Relaxed surfaces of MgPd6Pb (P4/mmm)

Miller indices refer to the conventional cell with roughly a = 5.7 Å, c = 4.0 Å. A slab's termination, or an adsorbate's site, needn't be the most stable one. Unless it was free, the lattice is the bulk crystal's, which may come from another functional.

A (001) slab (2 Mg, 2 Pb and 12 Pd atoms), relaxed in RPBE with the first 8 atoms held:
16
Lattice="5.785 0 0 0 5.785 0 0 0 20.5302" pbc="T T F"
Pd 1.415 1.415 6.031
Pd 4.37 1.415 6.031
Pd 1.415 4.37 6.031
Pd 4.37 4.37 6.031
Mg 0 0 7.997
Pd 2.892 0 7.997
Pd 0 2.892 7.997
Pb 2.892 2.892 7.997
Pd 1.431 1.431 10.037
Pd 4.354 1.431 10.037
Pd 1.431 4.354 10.037
Pd 4.354 4.354 10.037
Mg 0 0 11.885
Pd 2.892 0 11.986
Pd 0 2.892 11.986
Pb 2.892 2.892 12.181

A (001) slab with CO added as an adsorbate (1 C, 2 Mg, 1 O, 2 Pb and 12 Pd atoms), relaxed in RPBE with the first 8 atoms held:
18
Lattice="5.785 0 0 0 5.785 0 0 0 20.5302" pbc="T T F"
Pb 2.892 2.892 5.87
Mg 0 0 6.128
Pd 2.892 0 6.05
Pd 0 2.892 6.05
Pd 1.415 1.415 7.997
Pd 4.369 1.415 7.997
Pd 1.415 4.369 7.997
Pd 4.369 4.369 7.997
Pd 2.891 0 9.974
Mg 5.784 0 10.071
Pb 2.891 2.893 10.056
Pd 5.784 2.892 10.062
Pd 1.451 1.388 12.054
Pd 4.329 1.386 12.055
Pd 1.452 4.398 12.055
Pd 4.33 4.397 12.055
C 2.89 0 13.054
O 2.89 0.001 14.253

A (001) slab with CO added as an adsorbate (1 C, 2 Mg, 1 O, 2 Pb and 12 Pd atoms), relaxed in RPBE with the first 8 atoms held:
18
Lattice="5.785 0 0 0 5.785 0 0 0 20.5302" pbc="T T F"
Pb 2.892 2.892 5.87
Mg 0 0 6.128
Pd 2.892 0 6.05
Pd 0 2.892 6.05
Pd 1.415 1.415 7.997
Pd 4.369 1.415 7.997
Pd 1.415 4.369 7.997
Pd 4.369 4.369 7.997
Pd 2.892 0.094 10.046
Pd 5.784 2.885 10.012
Pb 2.891 2.958 10.049
Mg 0 5.783 10.052
Pd 1.425 4.386 11.981
Pd 4.36 4.384 11.982
Pd 1.4 1.419 12.116
Pd 4.378 1.417 12.115
C 5.78 1.854 13.488
O 5.784 2.075 14.643

A (001) slab with CO added as an adsorbate (1 C, 2 Mg, 1 O, 2 Pb and 12 Pd atoms), relaxed in RPBE with the first 8 atoms held:
18
Lattice="5.785 0 0 0 5.785 0 0 0 20.5302" pbc="T T F"
Pd 1.415 1.415 6.031
Pd 4.37 1.415 6.031
Pd 1.415 4.37 6.031
Pd 4.37 4.37 6.031
Mg 0 0 7.997
Pd 2.892 0 7.997
Pd 0 2.892 7.997
Pb 2.892 2.892 7.997
Pd 1.449 1.401 10.045
Pd 4.337 1.4 10.046
Pd 1.449 4.384 10.045
Pd 4.337 4.385 10.046
Mg 0.004 0 11.907
Pd 0 2.892 11.92
Pb 2.891 2.892 12.1
Pd 2.896 0 12.214
C 2.888 0 14.137
O 2.882 0 15.296
